Relaxed structures: InAl3Se4

Hydrostatic pressure was applied to InAl3Se4. The atoms and the lattice relaxed at each pressure.

InAl3Se4 (P63mc), relaxed in LDA (VASP):
{"group": "P6_3mc", "cell": {"a": 3.767, "c": 32.416}, "sites": [["Al", "2a", 0, 0, 0.0778], ["Al", "2b", "1/3", "2/3", 0.2455], ["Al", "2b", "1/3", "2/3", 0.3245], ["In", "2a", 0, 0, 0.4966], ["Se", "2a", 0, 0, 0.2103], ["Se", "2a", 0, 0, 0.3594], ["Se", "2b", "1/3", "2/3", 0.1126], ["Se", "2b", "1/3", "2/3", 0.9534]]}

InAl3Se4 (P63mc), at 1.5 GPa, relaxed in r2SCAN+D3(BJ) (our DFT code):
{"group": "P6_3mc", "cell": {"a": 3.771, "c": 32.214}, "sites": [["Al", "2a", 0, 0, 0.0786], ["Al", "2b", "1/3", "2/3", 0.2452], ["Al", "2b", "1/3", "2/3", 0.3244], ["In", "2a", 0, 0, 0.4967], ["Se", "2a", 0, 0, 0.2103], ["Se", "2a", 0, 0, 0.3588], ["Se", "2b", "1/3", "2/3", 0.113], ["Se", "2b", "1/3", "2/3", 0.9532]]}

InAl3Se4 (P63mc), at 1.5 GPa, relaxed in rVV10 (our DFT code):
{"group": "P6_3mc", "cell": {"a": 3.838, "c": 32.222}, "sites": [["Al", "2a", 0, 0, 0.079], ["Al", "2b", "1/3", "2/3", 0.2451], ["Al", "2b", "1/3", "2/3", 0.3247], ["In", "2a", 0, 0, 0.4962], ["Se", "2a", 0, 0, 0.2097], ["Se", "2a", 0, 0, 0.3597], ["Se", "2b", "1/3", "2/3", 0.114], ["Se", "2b", "1/3", "2/3", 0.9518]]}

InAl3Se4 (P63mc), at 1.5 GPa, relaxed in LDA (VASP):
{"group": "P6_3mc", "cell": {"a": 3.734, "c": 31.607}, "sites": [["Al", "2a", 0, 0, 0.0786], ["Al", "2b", "1/3", "2/3", 0.2448], ["Al", "2b", "1/3", "2/3", 0.3253], ["In", "2a", 0, 0, 0.4959], ["Se", "2a", 0, 0, 0.2084], ["Se", "2a", 0, 0, 0.3613], ["Se", "2b", "1/3", "2/3", 0.1145], ["Se", "2b", "1/3", "2/3", 0.9513]]}

InAl3Se4 (P63mc), at 1.5 GPa, relaxed in HSE06+D3(BJ) (our DFT code):
{"group": "P6_3mc", "cell": {"a": 3.731, "c": 31.63}, "sites": [["Al", "2a", 0, 0, 0.079], ["Al", "2b", "1/3", "2/3", 0.2448], ["Al", "2b", "1/3", "2/3", 0.325], ["In", "2a", 0, 0, 0.4961], ["Se", "2a", 0, 0, 0.209], ["Se", "2a", 0, 0, 0.3603], ["Se", "2b", "1/3", "2/3", 0.1143], ["Se", "2b", "1/3", "2/3", 0.9517]]}

InAl3Se4 (P63mc), at 3 GPa, relaxed in r2SCAN+D3(BJ) (our DFT code):
{"group": "P6_3mc", "cell": {"a": 3.741, "c": 31.665}, "sites": [["Al", "2a", 0, 0, 0.0791], ["Al", "2b", "1/3", "2/3", 0.2447], ["Al", "2b", "1/3", "2/3", 0.3249], ["In", "2a", 0, 0, 0.4963], ["Se", "2a", 0, 0, 0.2091], ["Se", "2a", 0, 0, 0.36], ["Se", "2b", "1/3", "2/3", 0.1142], ["Se", "2b", "1/3", "2/3", 0.9518]]}

InAl3Se4 (P63mc), at 3 GPa, relaxed in rVV10 (our DFT code):
{"group": "P6_3mc", "cell": {"a": 3.803, "c": 31.725}, "sites": [["Al", "2a", 0, 0, 0.0795], ["Al", "2b", "1/3", "2/3", 0.2448], ["Al", "2b", "1/3", "2/3", 0.3251], ["In", "2a", 0, 0, 0.4959], ["Se", "2a", 0, 0, 0.2086], ["Se", "2a", 0, 0, 0.3607], ["Se", "2b", "1/3", "2/3", 0.1151], ["Se", "2b", "1/3", "2/3", 0.9505]]}

InAl3Se4 (P63mc), at 3 GPa, relaxed in LDA (VASP):
{"group": "P6_3mc", "cell": {"a": 3.703, "c": 31.135}, "sites": [["Al", "2a", 0, 0, 0.079], ["Al", "2b", "1/3", "2/3", 0.2444], ["Al", "2b", "1/3", "2/3", 0.3257], ["In", "2a", 0, 0, 0.4957], ["Se", "2a", 0, 0, 0.2073], ["Se", "2a", 0, 0, 0.3624], ["Se", "2b", "1/3", "2/3", 0.1157], ["Se", "2b", "1/3", "2/3", 0.9501]]}

InAl3Se4 (P63mc), at 3 GPa, relaxed in HSE06+D3(BJ) (our DFT code):
{"group": "P6_3mc", "cell": {"a": 3.701, "c": 31.187}, "sites": [["Al", "2a", 0, 0, 0.0794], ["Al", "2b", "1/3", "2/3", 0.2445], ["Al", "2b", "1/3", "2/3", 0.3253], ["In", "2a", 0, 0, 0.4958], ["Se", "2a", 0, 0, 0.208], ["Se", "2a", 0, 0, 0.3613], ["Se", "2b", "1/3", "2/3", 0.1154], ["Se", "2b", "1/3", "2/3", 0.9505]]}

InAl3Se4 (P63mc), at 4.5 GPa, relaxed in r2SCAN+D3(BJ) (our DFT code):
{"group": "P6_3mc", "cell": {"a": 3.713, "c": 31.272}, "sites": [["Al", "2a", 0, 0, 0.0795], ["Al", "2b", "1/3", "2/3", 0.2445], ["Al", "2b", "1/3", "2/3", 0.3252], ["In", "2a", 0, 0, 0.4961], ["Se", "2a", 0, 0, 0.2082], ["Se", "2a", 0, 0, 0.3608], ["Se", "2b", "1/3", "2/3", 0.1151], ["Se", "2b", "1/3", "2/3", 0.9508]]}

InAl3Se4 (P63mc), at 4.5 GPa, relaxed in rVV10 (our DFT code):
{"group": "P6_3mc", "cell": {"a": 3.771, "c": 31.361}, "sites": [["Al", "2a", 0, 0, 0.0797], ["Al", "2b", "1/3", "2/3", 0.2446], ["Al", "2b", "1/3", "2/3", 0.3253], ["In", "2a", 0, 0, 0.4958], ["Se", "2a", 0, 0, 0.2078], ["Se", "2a", 0, 0, 0.3615], ["Se", "2b", "1/3", "2/3", 0.1159], ["Se", "2b", "1/3", "2/3", 0.9496]]}

InAl3Se4 (P63mc), at 4.5 GPa, relaxed in LDA (VASP):
{"group": "P6_3mc", "cell": {"a": 3.675, "c": 30.799}, "sites": [["Al", "2a", 0, 0, 0.0793], ["Al", "2b", "1/3", "2/3", 0.2442], ["Al", "2b", "1/3", "2/3", 0.3259], ["In", "2a", 0, 0, 0.4955], ["Se", "2a", 0, 0, 0.2065], ["Se", "2a", 0, 0, 0.3631], ["Se", "2b", "1/3", "2/3", 0.1165], ["Se", "2b", "1/3", "2/3", 0.9491]]}

InAl3Se4 (P63mc), at 4.5 GPa, relaxed in HSE06+D3(BJ) (our DFT code):
{"group": "P6_3mc", "cell": {"a": 3.674, "c": 30.858}, "sites": [["Al", "2a", 0, 0, 0.0797], ["Al", "2b", "1/3", "2/3", 0.2443], ["Al", "2b", "1/3", "2/3", 0.3255], ["In", "2a", 0, 0, 0.4957], ["Se", "2a", 0, 0, 0.2072], ["Se", "2a", 0, 0, 0.362], ["Se", "2b", "1/3", "2/3", 0.1162], ["Se", "2b", "1/3", "2/3", 0.9496]]}
